Computed properties of La2PtGe3 (Imm2)

This crystal was derived from La2PdSi3 (Imm2; itself a constructed crystal) by replacing Pd by Pt, then replacing Si by Ge.

We optimised the atoms and lattice with plane-wave r2SCAN in our DFT code, keeping the symmetry. We then ran LDA (VASP) on the result. For comparison we relaxed it with PBEsol (our DFT code) and the machine-learned potential PET-OMAD-S.

Computing times, on virtual CPUs of a shared AMD EPYC server
Method | k-points | One run
r2SCAN (our DFT code) | 8×8×8 | 93 s on 1 CPU
PBEsol (our DFT code) | 8×8×8 | 58 s on 1 CPU
LDA (VASP) | 8×8×8 | not given
r2SCAN (our DFT code, second run) | 8×8×8 | 75 s on 1 CPU
TM (VASP) | 8×8×8 | not given
HSE06 (our DFT code) | 7×7×7 | 87 s on 6 CPUs
HISS (our DFT code) | 7×7×7 | 80 s on 6 CPUs
PET-OMAD-S | n/a | under 1 s on 1 CPU
One run is the wall time to compute the 6-atom cell from scratch, at fixed geometry with those k-points, plus any analysis of its bands, orbitals and charges, which differs between methods.

The density of states is a broadened average over interpolated bands, and can be 20% or more from the value at the Fermi level itself.

Property | Method and value
Formation energy (eV/atom) | r2SCAN gives −1.028, PBEsol gives −0.955, PET-OMAD-S gives −0.972
Volume per atom (Å³) | r2SCAN gives 23.24, PBEsol gives 22.53, PET-OMAD-S gives 22.55
Bulk modulus (GPa) | PBEsol gives 91
Density of states at E_F (states/eV per atom) | r2SCAN gives 0.42, PBEsol gives 0.48, LDA gives 0.49
Shear modulus (GPa) | PBEsol gives 35
Debye temperature from elasticity (K) | PBEsol gives 241
Highest phonon at Γ (cm⁻¹) | r2SCAN gives 238, PBEsol gives 246, PET-OMAD-S gives 250

It has no band gap in r2SCAN. It has none in HSE06 or HISS either.

At 0 K, r2SCAN finds no imaginary vibration at the zone centre, though PET-OMAD-S finds it unstable, with imaginary vibration at the zone centre (down to 42i cm⁻¹).

Orthorhombic, Imm2 (No. 44), with a = 4.313 Å, b = 4.366 Å, c = 14.814 Å
Ge 2a (0, 0, 0.5786), 2b (0, 1/2, 0.3336), 2b (0, 1/2, 0.1661)
Pt 2a (0, 0, 0.4134)
La 2a (0, 0, 0.9962), 2b (1/2, 0, 0.2473)